Relaxed surfaces of SiLi2O3 (C2/m)

Miller indices refer to the conventional cell with roughly a = 4.8 Å, b = 8.2 Å, c = 4.9 Å, beta = 109.1°. A slab's termination, or an adsorbate's site, needn't be the most stable one. Unless it was free, the lattice is the bulk crystal's, which may come from another functional.

A (10-1) slab (24 Li, 36 O and 12 Si atoms), relaxed in r2SCAN:
72
Lattice="5.6062 0 0 0 8.1666 0 0 0 24.213" pbc="T T F"
O 0.941 0 6.939
O 4.385 2.49 6.886
O 4.385 5.677 6.886
Li 0.016 4.083 6.978
Li 3.083 4.083 7.012
Li 2.818 1.346 7.056
Li 2.818 6.82 7.056
O 4.304 0 7.325
Si 5.487 1.358 7.355
O 1.276 2.5 7.365
O 1.276 5.667 7.365
Si 5.487 6.808 7.355
O 5.603 1.476 9.065
Si 1.335 2.722 9.127
O 2.516 4.083 9.052
Si 1.335 5.445 9.127
O 5.603 6.691 9.065
Li 1.314 0 9.205
Li 3.969 0 9.19
Li 4.116 2.793 9.177
O 0.158 4.083 9.169
Li 4.116 5.373 9.177
O 2.612 1.492 9.337
O 2.612 6.674 9.337
O 1.335 2.603 10.941
O 1.335 5.564 10.941
O 3.784 0 11.101
Li 5.427 1.299 11.112
Si 2.616 1.373 11.134
Li 2.635 4.083 11.122
Li 5.475 4.083 11.117
Si 2.616 6.794 11.134
Li 5.427 6.868 11.112
O 1.438 0 11.172
O 3.936 2.579 11.294
O 3.936 5.587 11.294
O 2.628 1.504 12.919
O 2.628 6.662 12.919
O 5.125 4.083 13.041
Li 1.088 0 13.096
Li 3.928 0 13.091
Si 3.947 2.71 13.079
Li 1.137 2.784 13.101
O 2.78 4.083 13.112
Li 1.137 5.382 13.101
Si 3.947 5.456 13.079
O 5.228 1.48 13.272
O 5.228 6.686 13.272
O 3.951 2.591 14.876
O 3.951 5.576 14.876
O 0.799 0 15.044
Li 2.448 1.29 15.036
Li 2.594 4.083 15.023
Li 5.249 4.083 15.008
Li 2.448 6.876 15.036
Si 5.228 1.362 15.086
O 0.96 2.608 15.148
O 0.96 5.559 15.148
Si 5.228 6.805 15.086
O 4.047 0 15.161
O 5.288 1.584 16.848
O 5.288 6.583 16.848
Si 1.076 2.725 16.858
O 2.259 4.083 16.888
Si 1.076 5.442 16.858
Li 0.941 0 17.235
Li 3.48 0 17.201
Li 3.746 2.737 17.157
Li 3.746 5.43 17.157
O 2.179 1.594 17.327
O 0.016 4.083 17.274
O 2.179 6.573 17.327

A (131) slab (24 Li, 36 O and 12 Si atoms), relaxed in r2SCAN:
72
Lattice="6.2416 0 0 2.7117 7.3734 0 0 0 24.1415" pbc="T T F"
Li 1.187 1.196 6.921
O 5.482 2.131 6.932
O 2.417 3.449 6.932
O 3.327 6.619 6.867
Li 5.081 0.177 7.004
Li 6.413 3.833 7.1
Li 5.256 6.249 7.093
O 3.203 1.035 7.334
Si 3.966 2.677 7.344
O 4.442 4.397 7.313
Si 2.81 5.122 7.333
O 7.297 5.572 7.357
O 3.905 2.511 9.049
Si 3.258 0.813 9.107
Li 5.876 2.02 9.063
O 2.665 5.191 9.053
Si 7.154 5.742 9.128
O 5.514 6.462 9.071
O 4.913 0.1 9.15
Li 2.075 3.26 9.165
Li 4.651 4.569 9.245
Li 3.437 6.989 9.164
O 1.554 1.356 9.296
O 6.537 4.064 9.307
O 3.196 0.929 10.925
O 7.196 5.61 10.927
Li 5.153 0.265 11.124
Si 1.491 1.474 11.1
O 6.095 2.2 11.057
Li 4.033 2.694 11.093
O 1.964 3.209 11.138
Si 6.569 3.932 11.092
Li 2.883 5.147 11.06
Li 5.388 6.399 11.1
O 4.851 4.466 11.253
O 3.553 7.182 11.255
O 1.544 1.339 12.887
O 6.488 4.055 12.888
Li 3.474 0.883 13.017
Li 5.95 2.122 13.041
Si 4.77 4.589 13.049
O 3.133 5.312 13.004
Li 7.306 5.827 13.049
Si 3.606 7.047 13.041
Li 2.214 3.375 13.081
O 5.244 6.322 13.085
O 5.43 0.219 13.217
O 4.142 2.911 13.215
O 4.802 4.457 14.834
O 3.543 7.165 14.845
Li 6.688 3.953 14.897
Si 5.369 0.335 15.034
O 3.714 1.048 14.991
Li 1.66 1.533 14.978
Si 4.185 2.779 15.014
Li 3.022 5.261 14.976
O 5.824 2.06 15.071
O 2.432 3.33 15.088
O 7.434 6.01 15.092
Li 5.462 6.501 15.079
O 5.424 0.113 16.808
O 4.041 2.95 16.785
Si 2.286 3.399 16.808
O 6.896 4.124 16.829
Si 7.372 5.845 16.798
Li 6.082 2.273 17.049
Li 4.925 4.688 17.042
Li 3.546 0.971 17.137
O 2.68 5.072 17.21
O 5.857 6.39 17.209
Li 3.91 7.326 17.22
O 1.77 1.903 17.274
